Relaxed structures: NaSbO3/PbGeO3 on CaTiO3(001)

Each layer is strained to the substrate's lattice, and an alloy is one ordered cell. In a superlattice, the layers' middles were held while the interfaces relaxed.

A superlattice of the two layers (Ge13Na11O72Pb13Sb11), relaxed in r2SCAN:
120
Lattice="5.401 0 0 0 5.401 0 0 0 46.2496" pbc="T T T"
Ge 2.671 2.686 0.127
Sb 0.003 5.387 0.077
O 3.832 1.191 0.208
O 4.198 3.829 0.209
Na 5.386 2.55 1.881
O 2.306 2.788 1.927
Na 2.713 5.226 1.879
O 0.41 0.1 1.969
O 3.769 1.061 3.53
O 4.332 3.77 3.529
Sb 2.705 2.691 3.846
Sb 5.389 5.393 3.884
O 1.081 1.598 4.194
O 1.612 4.297 4.189
Na 2.658 0.205 5.766
O 3.166 2.571 5.775
Na 0.035 2.9 5.771
O 4.923 5.267 5.79
O 1.085 1.607 7.352
O 1.616 4.308 7.352
Sb 0 0 7.694
Sb 2.7 2.7 7.694
O 3.785 1.093 8.037
O 4.316 3.794 8.037
O 0.467 0.125 9.618
Na 5.365 2.495 9.618
O 2.234 2.826 9.618
Na 2.737 5.195 9.618
O 3.785 1.093 11.199
O 4.316 3.794 11.199
Sb 0 0 11.541
Sb 2.7 2.7 11.541
O 1.085 1.607 11.884
O 1.616 4.308 11.884
Na 2.664 0.206 13.465
O 3.167 2.575 13.465
Na 0.036 2.906 13.465
O 4.934 5.276 13.465
O 1.08 1.611 15.039
O 1.617 4.313 15.072
Sb 5.392 0.006 15.381
Sb 2.702 2.697 15.381
O 3.772 1.083 15.71
O 4.317 3.791 15.731
O 0.413 0.161 17.305
Na 5.377 2.528 17.324
O 2.268 2.768 17.303
Na 2.713 5.207 17.301
O 3.765 1.08 18.976
O 4.304 3.799 18.951
Sb 0.004 0.004 19.232
Sb 2.68 2.694 19.235
O 1.635 4.343 19.36
O 1.032 1.661 19.547
O 2.974 2.743 21.199
O 5.234 5.288 21.206
Pb 2.703 0.012 21.391
Na 5.383 2.743 21.435
O 1.332 1.376 23.009
O 1.36 4.054 23.042
Ge 5.399 0.002 23.118
Ge 2.717 2.705 23.116
O 4.05 1.347 23.184
O 4.043 4.067 23.227
O 0.07 0.017 25.042
Pb 0.006 2.698 25.023
O 2.636 2.689 25.043
Pb 2.717 5.396 25.071
O 4.054 1.351 26.943
O 4.051 4.055 26.931
Ge 0.011 0.002 26.965
O 1.353 1.351 27.006
Ge 2.697 2.699 26.964
O 1.353 4.052 26.992
Pb 0 2.701 28.884
O 2.724 2.705 28.888
Pb 2.704 5.4 28.891
O 5.381 5.398 28.889
Ge 0 0 30.809
O 4.049 1.348 30.813
O 1.348 1.353 30.805
Ge 2.7 2.7 30.809
O 4.053 4.048 30.813
O 1.352 4.053 30.805
O 0.006 0 32.739
Pb 2.701 0.001 32.739
Pb 0 2.701 32.739
O 2.695 2.7 32.739
Ge 0 0 34.669
O 4.049 1.348 34.665
O 1.348 1.353 34.673
Ge 2.7 2.7 34.669
O 4.053 4.048 34.665
O 1.352 4.053 34.673
O 5.395 0 36.599
Pb 0 2.7 36.599
O 2.706 2.701 36.599
Pb 2.7 5.4 36.599
Ge 0.005 0.003 38.512
O 1.349 1.358 38.501
O 4.051 1.356 38.538
Ge 2.697 2.703 38.521
O 1.353 4.057 38.501
O 4.05 4.056 38.539
O 0.045 0.012 40.427
Pb 0.001 2.7 40.431
Pb 2.703 5.4 40.431
O 2.657 2.713 40.451
Ge 5.391 0.008 42.331
O 4.074 1.371 42.301
O 4.043 4.085 42.301
O 1.349 1.35 42.417
Ge 2.714 2.711 42.389
O 1.337 4.064 42.417
Pb 2.685 0.029 44.259
O 5.279 0.01 44.299
Pb 0 2.718 44.254
O 2.825 2.704 44.282
O 1.217 1.53 46.084
O 1.541 4.173 46.089
